Relaxed structures: V(110) on Sr2TiO4(001) (K2NiF4 structure)

The metal film is strained to fit the substrate, and the learned potential PET-MAD placed it. DFT then relaxed the substrate's upper half and the film's two nearest planes, with the rest of the film rigid.

The strained film alone (48 V atoms), relaxed in r2SCAN+rVV10:
48
Lattice="3.875 7.7499 0 -7.7499 3.875 0 0 0 30.1815" pbc="T T F"
V -1.02 2.488 18.36
V -3.659 3.687 18.372
V 1.265 3.84 18.369
V -1.383 4.963 18.371
V -6.16 5.152 18.361
V -3.949 6.329 18.363
V 0.936 6.359 18.367
V -1.714 7.543 18.374
V 3.207 7.709 18.394
V 0.544 8.838 18.374
V -4.209 8.986 18.37
V -2.015 10.181 18.37
V -2.335 3.085 20.345
V -4.911 4.395 20.349
V -0.727 9.53 20.348
V 0.277 1.855 20.352
V -0.057 4.403 20.364
V -2.664 5.653 20.351
V 2.219 5.72 20.359
V -5.215 7.007 20.355
V -0.393 6.953 20.358
V -2.967 8.262 20.359
V 1.874 8.275 20.353
V -3.28 10.874 20.366
V -1.03 2.458 22.446
V -3.614 3.75 22.446
V 1.23 3.75 22.446
V -6.197 5.042 22.446
V -1.353 5.042 22.446
V -3.937 6.333 22.446
V 0.907 6.333 22.446
V -1.676 7.625 22.446
V 3.168 7.625 22.446
V -4.26 8.917 22.446
V 0.584 8.917 22.446
V -1.999 10.208 22.446
V 0.261 1.813 24.55
V -2.322 3.104 24.55
V -4.905 4.396 24.55
V -0.062 4.396 24.55
V -2.645 5.687 24.55
V 2.199 5.687 24.55
V -5.228 6.979 24.55
V -0.384 6.979 24.55
V -2.968 8.271 24.55
V 1.876 8.271 24.55
V -0.707 9.562 24.55
V -3.291 10.854 24.55

The substrate's slab alone (40 O, 20 Sr and 10 Ti atoms), relaxed in r2SCAN+rVV10:
70
Lattice="3.875 7.7499 0 -7.7499 3.875 0 0 0 30.1815" pbc="T T F"
O 0.001 0.003 5.5
O -3.874 3.878 5.5
O 0.001 3.878 5.5
O -3.874 7.753 5.5
O 0.001 7.753 5.5
Sr -1.941 1.934 5.659
Sr -5.816 5.809 5.659
Sr -1.941 5.809 5.659
Sr 1.934 5.809 5.659
Sr -1.941 9.684 5.659
Ti -3.876 3.873 7.447
Ti -0.001 3.873 7.447
Ti -3.876 7.748 7.447
Ti -0.001 7.748 7.447
Ti 3.874 7.748 7.447
O -0.004 1.936 7.457
O -5.814 3.872 7.456
O -1.939 3.872 7.456
O 1.936 3.872 7.456
O -3.879 5.811 7.457
O -0.004 5.811 7.457
O -1.939 7.747 7.456
O 1.936 7.747 7.456
O -3.879 9.686 7.457
O -0.004 9.686 7.457
Sr -1.937 1.938 9.307
Sr -5.812 5.812 9.307
Sr -1.938 5.812 9.307
Sr 1.938 5.813 9.307
Sr -1.937 9.687 9.307
O 0 0 9.466
O -3.875 3.875 9.466
O 0 3.875 9.466
O -3.875 7.75 9.466
O 0 7.75 9.466
O -1.938 1.938 11.768
O -5.812 5.813 11.768
O -1.938 5.813 11.768
O 1.937 5.813 11.768
O -1.938 9.688 11.768
Sr 0 0 11.917
Sr -3.875 3.875 11.917
Sr 0 3.875 11.917
Sr -3.875 7.75 11.917
Sr 0 7.75 11.917
O -3.875 1.938 13.768
Ti -1.937 1.937 13.778
O 0 1.938 13.768
O -5.813 3.876 13.767
O -1.938 3.876 13.767
O 1.937 3.875 13.767
Ti -5.812 5.812 13.778
O -3.875 5.813 13.768
Ti -1.937 5.812 13.778
O 0 5.813 13.768
Ti 1.938 5.812 13.778
O -1.938 7.75 13.767
O 1.937 7.75 13.767
O -3.875 9.688 13.768
Ti -1.937 9.687 13.778
Sr 0 -0.001 15.554
Sr -3.875 3.874 15.554
Sr 0 3.874 15.554
Sr -3.875 7.749 15.554
Sr 0 7.749 15.554
O -1.938 1.939 15.723
O -5.813 5.814 15.723
O -1.938 5.814 15.723
O 1.937 5.814 15.723
O -1.938 9.689 15.723

The strained film alone (48 V atoms), relaxed in r2SCAN+rVV10:
48
Lattice="3.875 7.7499 0 -7.7499 3.875 0 0 0 30.1815" pbc="T T F"
V -0.991 2.321 18.155
V -3.575 3.612 18.155
V 1.269 3.613 18.155
V -6.158 4.904 18.155
V -1.314 4.904 18.155
V -3.898 6.196 18.155
V 0.946 6.196 18.155
V -1.637 7.487 18.155
V 3.206 7.487 18.155
V -4.221 8.779 18.155
V 0.623 8.779 18.155
V -1.96 10.071 18.155
V 0.3 1.675 20.129
V -2.284 2.967 20.129
V -4.867 4.259 20.129
V -0.023 4.259 20.129
V -2.607 5.55 20.129
V 2.237 5.55 20.129
V -5.19 6.842 20.129
V -0.346 6.842 20.129
V -2.93 8.134 20.129
V 1.914 8.134 20.129
V -0.669 9.425 20.129
V -3.252 10.717 20.129
V -0.992 2.322 22.214
V -3.576 3.613 22.214
V 1.268 3.613 22.214
V -6.159 4.905 22.214
V -1.315 4.905 22.214
V -3.898 6.197 22.214
V 0.945 6.197 22.214
V -1.638 7.488 22.214
V 3.206 7.488 22.214
V -4.221 8.78 22.214
V 0.622 8.78 22.214
V -1.961 10.072 22.214
V 0.299 1.676 24.318
V -2.284 2.967 24.318
V -4.867 4.259 24.318
V -0.024 4.259 24.318
V -2.607 5.551 24.318
V 2.237 5.551 24.318
V -5.19 6.842 24.318
V -0.346 6.843 24.318
V -2.93 8.134 24.318
V 1.914 8.134 24.318
V -0.669 9.426 24.318
V -3.253 10.717 24.318
